Relaxed crystal structures

CuMg2InTe4 (I-42m), relaxed in r2SCAN:
{"group": "I-42m", "cell": {"a": 6.345, "c": 12.73}, "sites": [["Cu", "2a", 0, 0, 0], ["In", "2b", 0, 0, 0.5], ["Mg", "4d", 0, 0.5, 0.25], ["Te", "8i", 0.2353, 0.2353, 0.1203]]}

AgCuInGaS4 (I-4), relaxed in r2SCAN:
{"group": "I-4", "cell": {"a": 5.633, "c": 10.765}, "sites": [["Cu", "2a", 0, 0, 0], ["Ag", "2c", 0, 0.5, 0.25], ["In", "2b", 0, 0, 0.5], ["Ga", "2d", 0, 0.5, 0.75], ["S", "8g", 0.2555, 0.2169, 0.1235]]}

Cu4In2GaAlS8 (P-4), relaxed in r2SCAN:
{"group": "P-4", "cell": {"a": 5.411, "c": 10.823}, "sites": [["Ga", "1a", 0, 0, 0], ["Al", "1d", 0.5, 0.5, 0.5], ["Cu", "1b", 0, 0, 0.5], ["Cu", "1c", 0.5, 0.5, 0], ["Cu", "2g", 0, 0.5, 0.251], ["In", "2g", 0, 0.5, 0.7498], ["S", "4h", 0.2338, 0.2639, 0.1189], ["S", "4h", 0.7322, 0.7599, 0.6171]]}

Cu5In2Ga3S10 (I-4), relaxed in r2SCAN:
{"group": "I-4", "cell": {"a": 12.063, "c": 10.779}, "sites": [["Ga", "2a", 0, 0, 0], ["In", "8g", 0.4021, 0.7997, 0.0005], ["Cu", "2b", 0, 0, 0.5], ["Cu", "8g", 0.3989, 0.7973, 0.5001], ["Cu", "2c", 0, 0.5, 0.25], ["Cu", "8g", 0.4017, 0.3012, 0.2549], ["Ga", "2d", 0, 0.5, 0.75], ["Ga", "8g", 0.4021, 0.3022, 0.7461], ["S", "8g", 0.1494, 0.0504, 0.1216], ["S", "8g", 0.5611, 0.8527, 0.1333], ["S", "8g", 0.9592, 0.653, 0.1302], ["S", "8g", 0.3594, 0.4527, 0.1326], ["S", "8g", 0.7557, 0.2555, 0.1334]]}

Cu10In4Ga5AlS20 (I-4), relaxed in r2SCAN:
{"group": "I-4", "cell": {"a": 12.058, "c": 10.775}, "sites": [["Ga", "2a", 0, 0, 0], ["In", "8g", 0.4021, 0.7997, 0.0007], ["Cu", "2b", 0, 0, 0.5], ["Cu", "8g", 0.3994, 0.7974, 0.4995], ["Cu", "2c", 0, 0.5, 0.25], ["Cu", "8g", 0.4012, 0.301, 0.2555], ["Al", "2d", 0, 0.5, 0.75], ["Ga", "8g", 0.4024, 0.3022, 0.7461], ["S", "8g", 0.1493, 0.0504, 0.1218], ["S", "8g", 0.56, 0.8542, 0.1347], ["S", "8g", 0.9592, 0.6529, 0.1301], ["S", "8g", 0.3594, 0.4523, 0.1325], ["S", "8g", 0.756, 0.256, 0.133]]}

Cu10In4Ga5AlS20 (P1), relaxed in r2SCAN:
{"group": "P1", "cell": {"a": 12.06, "b": 12.058, "c": 10.086, "alpha": 53.28, "beta": 53.28, "gamma": 89.99}, "sites": [["Ga", "1a", 0, 0, 0], ["Ga", "1a", 0.2495, 0.7501, 0.4999], ["Al", "1a", 0.6561, 0.5564, 0.4917], ["Ga", "1a", 0.8519, 0.9521, 0.4918], ["Ga", "1a", 0.0483, 0.3437, 0.5079], ["Ga", "1a", 0.4439, 0.1481, 0.5074], ["In", "1a", 0.4015, 0.7993, 0.0008], ["In", "1a", 0.5976, 0.2001, 0.0002], ["In", "1a", 0.7998, 0.5981, 0.9994], ["In", "1a", 0.2009, 0.4028, 0.9983], ["Cu", "1a", 0.5001, 0.5006, -0.0015], ["Cu", "1a", 0.7497, 0.2495, 0.5012], ["Cu", "1a", 0.8987, 0.2973, -0.0001], ["Cu", "1a", 0.1, 0.7024, 0.0013], ["Cu", "1a", 0.2985, 0.1021, -0.0018], ["Cu", "1a", 0.7019, 0.8976, 0.0015], ["Cu", "1a", 0.1467, 0.0464, 0.5096], ["Cu", "1a", 0.3442, 0.4441, 0.5083], ["Cu", "1a", 0.5548, 0.8521, 0.4917], ["Cu", "1a", 0.9539, 0.6576, 0.4887], ["S", "1a", 0.0285, 0.9298, 0.2421], ["S", "1a", 0.7289, 0.8254, 0.2456], ["S", "1a", 0.1718, 0.9722, 0.7568], ["S", "1a", 0.0713, 0.2709, 0.7568], ["S", "1a", 0.4274, 0.7192, 0.2669], ["S", "1a", 0.3057, 0.0145, 0.2659], ["S", "1a", 0.9854, 0.5722, 0.7333], ["S", "1a", 0.2795, 0.6943, 0.7341], ["S", "1a", 0.8263, 0.5229, 0.2632], ["S", "1a", 0.9106, 0.2172, 0.26], ["S", "1a", 0.7832, 0.1702, 0.7403], ["S", "1a", 0.4773, 0.0897, 0.7389], ["S", "1a", 0.227, 0.3202, 0.2646], ["S", "1a", 0.508, 0.4147, 0.2642], ["S", "1a", 0.5854, 0.7735, 0.7342], ["S", "1a", 0.6798, 0.4924, 0.7317], ["S", "1a", 0.6223, 0.1218, 0.2664], ["S", "1a", 0.1106, 0.6109, 0.267], ["S", "1a", 0.3921, 0.3807, 0.7295], ["S", "1a", 0.8778, 0.889, 0.7333]]}
